Relaxed surfaces of CdCr2Se4 (Fd-3m)

Miller indices refer to the conventional cell with roughly a = 10.8 Å. A slab's termination, or an adsorbate's site, needn't be the most stable one. Unless it was free, the lattice is the bulk crystal's, which may come from another functional.

A (100) slab (8 Cd, 16 Cr and 32 Se atoms, net moment 48 μB), relaxed in r2SCAN with the first 26 atoms held:
56
Lattice="7.6441 0 0 0 15.2882 0 0 0 25.1904" pbc="T T F"
Se 3.822 0.223 11.086
Se 3.822 3.599 11.086
Se 3.822 7.867 11.086
Se 3.822 11.243 11.086
Cr 1.911 1.911 11.244
Cr 5.733 1.911 11.244
Cr 1.911 9.555 11.244
Cr 5.733 9.555 11.244
Se 0 0.223 11.402
Se 0 3.599 11.402
Se 0 7.867 11.402
Se 0 11.243 11.402
Cd 3.822 5.733 12.595
Cd 3.822 13.377 12.595
Se 1.688 1.911 13.789
Se 5.956 1.911 13.789
Se 1.688 9.555 13.789
Se 5.956 9.555 13.789
Cr 0 0 13.947
Cr 0 3.822 13.947
Cr 0 7.644 13.947
Cr 0 11.466 13.947
Se 1.688 5.733 14.104
Se 5.956 5.733 14.104
Se 1.688 13.377 14.104
Se 5.956 13.377 14.104
Cd 0 1.911 8.004
Se 2.183 5.793 8.258
Se 5.461 5.793 8.258
Se 2.183 13.318 8.258
Se 5.461 13.318 8.258
Se 2.324 1.911 8.595
Se 5.32 1.911 8.595
Cr 3.822 4.057 8.692
Cr 3.822 7.738 8.678
Se 2.096 9.555 8.672
Se 5.548 9.555 8.672
Cr 3.822 11.373 8.678
Cr 3.822 15.054 8.692
Cd 0 5.818 9.722
Cd 0 13.292 9.722
Cd 3.822 9.555 15.389
Cd 3.822 1.911 15.529
Cr 1.985 5.86 16.504
Cr 5.659 5.86 16.504
Se 0 7.491 16.509
Se 0 11.619 16.509
Cr 1.985 13.251 16.504
Cr 5.659 13.251 16.504
Se 0 4.288 16.621
Se 0 14.822 16.621
Se 3.822 4.155 16.923
Se 3.822 7.433 16.916
Se 3.822 11.677 16.916
Se 3.822 14.955 16.923
Cd 0 1.911 17.098

A (111) slab (8 Cd, 16 Cr and 32 Se atoms, net moment 48 μB), relaxed in r2SCAN:
56
Lattice="7.6441 0 0 0 13.24 0 0 0 26.8628" pbc="T T F"
Cr 5.733 3.214 7.645
Cd 1.911 5.725 8.624
Se 1.911 8.172 8.618
Se 0.33 10.95 8.716
Se 3.492 10.95 8.716
Se 5.733 1.228 8.932
Se 3.984 4.255 8.892
Se 7.482 4.255 8.892
Se 5.733 7.715 8.88
Se 1.911 1.122 9.007
Cd 5.733 11.826 9.289
Cr 0.001 8.866 10.164
Cr 3.821 8.866 10.164
Cr 5.733 5.596 10.298
Cr 1.911 12.145 10.273
Cr 0.045 2.145 10.387
Cr 3.777 2.145 10.387
Se 1.911 9.92 11.517
Se 5.733 3.326 11.623
Se 4.023 6.794 11.701
Se 7.443 6.794 11.701
Se 5.733 9.71 11.703
Se 0.231 0.096 11.838
Se 3.591 0.096 11.838
Se 1.911 3.034 11.845
Cd 1.911 5.547 12.658
Cd 5.733 12.123 12.777
Cr 5.733 7.75 13.356
Cr 1.911 1.077 13.507
Cd 1.911 9.944 14.086
Cd 5.733 3.279 14.205
Se 5.733 5.792 15.018
Se 4.053 8.731 15.024
Se 7.414 8.731 15.024
Se 0.201 2.032 15.162
Se 3.621 2.032 15.162
Se 1.911 5.501 15.239
Se 1.911 12.357 15.16
Se 5.733 12.147 15.346
Cr 3.867 6.682 16.476
Cr 7.599 6.682 16.476
Cr 1.911 3.23 16.565
Cr 5.733 9.921 16.59
Cr -0.001 13.201 16.699
Cr 3.823 13.201 16.699
Cd 1.911 10.241 17.574
Se 1.911 7.599 17.93
Se 5.733 7.704 17.855
Se 1.911 1.112 17.983
Se 0.162 4.572 17.971
Se 3.66 4.572 17.971
Se 4.152 11.116 18.147
Se 7.314 11.116 18.147
Se 5.733 0.655 18.245
Cd 5.733 3.101 18.239
Cr 1.911 5.613 19.218

A (100) slab (4 Cd, 8 Cr and 16 Se atoms, net moment 24 μB), relaxed in r2SCAN with the first 14 atoms held:
28
Lattice="7.6441 0 0 0 7.6441 0 0 0 23.9969" pbc="T T F"
Cd 1.911 0 9.893
Se 4.045 3.822 11.086
Se 7.421 3.822 11.086
Cr 5.733 1.911 11.244
Cr 5.733 5.733 11.244
Se 4.045 0 11.402
Se 7.421 0 11.402
Cd 1.911 3.822 12.595
Se 5.733 1.688 13.789
Se 5.733 5.956 13.789
Cr 0 0 13.947
Cr 3.822 0 13.947
Se 1.911 1.688 14.104
Se 1.911 5.956 14.104
Se 1.911 2.154 8.328
Se 5.733 2.343 8.275
Se 5.733 5.301 8.275
Se 1.911 5.49 8.328
Cr 0.121 3.822 8.68
Cr 3.701 3.822 8.68
Cd 5.733 0 8.887
Cd 5.733 3.822 15.588
Se 0.194 0 16.475
Se 3.628 0 16.475
Cr 1.911 1.897 16.497
Cr 1.911 5.747 16.497
Se 0.327 3.822 16.903
Se 3.495 3.822 16.903

A (311) slab (8 Cd, 16 Cr and 32 Se atoms, net moment 48 μB), relaxed in r2SCAN with the first 22 atoms held:
56
Lattice="7.6441 0 0 -3.8221 12.6763 0 0 0 27.4178" pbc="T T F"
Cr 0 3.457 11.407
Cr 3.822 3.457 11.407
Cr 1.911 9.795 11.407
Cd -1.911 7.491 11.815
Se 1.911 5.051 11.984
Se 5.733 4.917 12.27
Se 0.223 11.457 12.365
Se 3.599 11.457 12.365
Cr 5.733 0.576 13.037
Se -0.223 2.372 13.709
Se 4.045 2.372 13.709
Se 1.911 8.912 13.804
Se -1.911 8.778 14.09
Cd 1.911 6.338 14.259
Cr 5.733 4.033 14.667
Cr 0 10.372 14.667
Cr 3.822 10.372 14.667
Cd 1.911 1.729 15.074
Se 1.911 11.966 15.243
Se -1.911 11.831 15.529
Se -0.223 5.695 15.624
Se 4.045 5.695 15.624
Se 3.361 1.537 6.949
Se -1.899 7.966 7.04
Se 1.927 7.619 7.532
Cd 5.858 5.697 8.08
Cr 3.846 9.146 8.246
Cr 0.014 9.129 8.261
Cr 2.17 2.937 8.378
Se -1.882 10.795 8.52
Cd 4.834 0.477 8.702
Se 1.893 10.702 8.971
Se 0.269 4.496 9.06
Se 3.706 4.652 9.145
Cr 1.923 6.361 9.758
Se 0.239 8.098 10.481
Se 3.589 8.122 10.477
Se 1.919 1.936 10.604
Se 5.717 1.843 10.793
Cd -1.928 11.876 10.853
Cr -1.894 7.462 16.344
Se 5.72 3.086 17.045
Se 4.023 9.242 16.957
Se -0.246 9.329 17.021
Se 1.996 3.072 17.28
Cd 5.452 0.462 17.691
Cr 3.894 4.697 17.836
Cr -2.035 11.044 17.841
Cd 1.869 8.121 17.914
Cr -0.004 4.549 17.986
Se 5.754 6.197 18.569
Cr 1.291 1.448 18.987
Se 1.985 5.864 19.003
Se 3.729 12.147 19.016
Se -0.552 12.588 19.067
Se 0.112 3.148 20.041

A (110) slab (6 Cd, 12 Cr and 24 Se atoms, net moment 36 μB), relaxed in r2SCAN with the first 14 atoms held:
42
Lattice="7.6441 0 0 0 10.8104 0 0 0 24.1583" pbc="T T F"
Cr 0 0 11.012
Cr 3.822 0 11.012
Se 4.045 2.545 11.012
Se 7.421 2.545 11.012
Cd 1.911 4.054 11.012
Cd 5.733 6.757 11.012
Se 0.223 8.266 11.012
Se 3.599 8.266 11.012
Se 5.733 0.158 12.7
Se 1.911 10.653 12.7
Cr 5.733 2.703 12.923
Cr 1.911 8.108 12.923
Se 5.733 5.247 13.146
Se 1.911 5.563 13.146
Se 4.102 2.978 7.066
Se 7.365 2.978 7.066
Se 0.28 7.832 7.066
Se 3.543 7.832 7.066
Cr 0 5.405 7.461
Cr 3.822 5.405 7.461
Cd 1.911 1.968 7.83
Cd 5.733 8.842 7.83
Se 5.733 5.208 8.932
Se 1.911 5.602 8.932
Cr 5.733 2.697 9.029
Cr 1.911 8.113 9.029
Se 5.733 0.148 9.309
Se 1.911 10.662 9.309
Se 3.919 2.834 14.734
Se 7.547 2.834 14.734
Se 0.097 7.976 14.734
Se 3.725 7.976 14.734
Cr 0 5.405 14.867
Cr 3.822 5.405 14.867
Cd 1.911 0.98 15.141
Cd 5.733 9.83 15.141
Cr 5.733 2.76 16.317
Cr 1.911 8.05 16.317
Se 5.733 5.221 16.569
Se 1.911 5.59 16.569
Se 5.733 0.573 17.177
Se 1.911 10.237 17.177

A (311) slab (16 Cd, 32 Cr and 64 Se atoms, net moment 96 μB), relaxed in r2SCAN:
112
Lattice="13.24 0 0 4.4133 14.6374 0 0 0 27.4178" pbc="T T F"
Se 9.371 5.21 7.636
Se 7.916 1.268 7.849
Se 1.475 1.585 7.796
Se 10.029 8.554 7.79
Se 3.655 8.89 7.822
Se 11.629 12.398 7.838
Cr 8.054 7.189 7.956
Se 2.283 5.301 8.233
Se 4.476 12.685 8.216
Cd 12.478 2.148 8.801
Cd 14.656 9.58 8.769
Cr 3.215 3.038 8.945
Cr 6.509 14.047 8.941
Cr 12.949 13.966 8.95
Cr 10.984 6.6 8.984
Cr 4.237 6.676 8.957
Cr 5.343 10.463 8.95
Se 4.239 0.738 9.127
Cd 7.874 3.546 9.073
Cd 9.965 10.864 9.107
Se 6.321 8.14 9.406
Se 5.299 4.422 9.603
Se 7.453 11.751 9.617
Se 10.799 0.449 9.763
Se 12.156 4.515 9.828
Se 13.085 7.783 9.788
Se 14.34 11.913 9.812
Cr 14.332 5.651 10.467
Cr 16.514 13.018 10.451
Se 2.335 3.548 11.178
Se 3.266 6.745 11.198
Se 4.498 10.915 11.2
Se 5.482 14.102 11.169
Se 10.149 6.883 11.292
Se 12.283 14.227 11.3
Cd 5.315 0.399 11.422
Se 8.938 3.287 11.508
Se 11.133 10.597 11.508
Cd 7.643 7.694 11.609
Cr 9.871 0.997 12.09
Cr 11.016 4.624 12.119
Cr 4.456 4.65 12.072
Cr 12.108 8.326 12.105
Cr 6.642 12.008 12.074
Cr 13.192 11.979 12.101
Cd 1.108 1.682 12.543
Cd 3.291 9.007 12.519
Se 13.09 6.026 12.677
Se 15.269 13.356 12.659
Se 11.858 2.373 12.952
Se 5.529 2.542 12.995
Se 6.521 5.79 13.02
Se 14.057 9.731 12.955
Se 7.735 9.906 13.007
Se 8.721 13.144 13.002
Cr 7.723 3.639 13.71
Cr 9.93 10.999 13.708
Se 8.932 1.494 14.416
Se 9.919 4.732 14.411
Se 11.132 8.848 14.398
Se 12.124 12.096 14.422
Se 3.596 4.906 14.463
Se 5.796 12.264 14.465
Se 4.564 8.612 14.741
Se 2.384 1.282 14.759
Cd 14.362 5.631 14.899
Cd 16.545 12.955 14.875
Cr 11.011 2.629 15.344
Cr 4.461 2.658 15.316
Cr 5.546 6.311 15.313
Cr 6.637 10.013 15.299
Cr 13.197 9.987 15.346
Cr 7.782 13.64 15.328
Cd 10.01 6.943 15.808
Se 6.52 4.041 15.91
Se 8.715 11.35 15.91
Cd 12.339 14.238 15.996
Se 5.37 0.41 16.118
Se 7.504 7.755 16.125
Se 12.172 0.536 16.249
Se 13.156 3.722 16.218
Se 14.387 7.892 16.22
Se 15.318 11.089 16.24
Cr 1.14 1.619 16.966
Cr 3.321 8.987 16.95
Se 3.313 2.724 17.606
Se 4.569 6.855 17.63
Se 5.497 10.122 17.589
Se 6.855 14.188 17.655
Se 10.201 2.886 17.801
Se 12.355 10.215 17.815
Se 11.333 6.497 18.012
Cd 7.689 3.773 18.31
Cd 9.78 11.091 18.345
Se 13.414 13.9 18.291
Cr 6.669 8.037 18.434
Cr 11.145 0.591 18.477
Cr 4.704 0.671 18.468
Cr 12.31 4.174 18.467
Cr 13.416 7.962 18.461
Cr 14.439 11.599 18.473
Cd 2.997 5.057 18.649
Cd 5.176 12.49 18.617
Se 13.178 1.953 19.202
Se 15.37 9.337 19.185
Cr 9.599 7.448 19.462
Se 6.024 2.239 19.58
Se 13.998 5.747 19.596
Se 7.624 6.083 19.628
Se 16.178 13.052 19.622
Se 9.737 13.369 19.569
Se 8.283 9.428 19.782
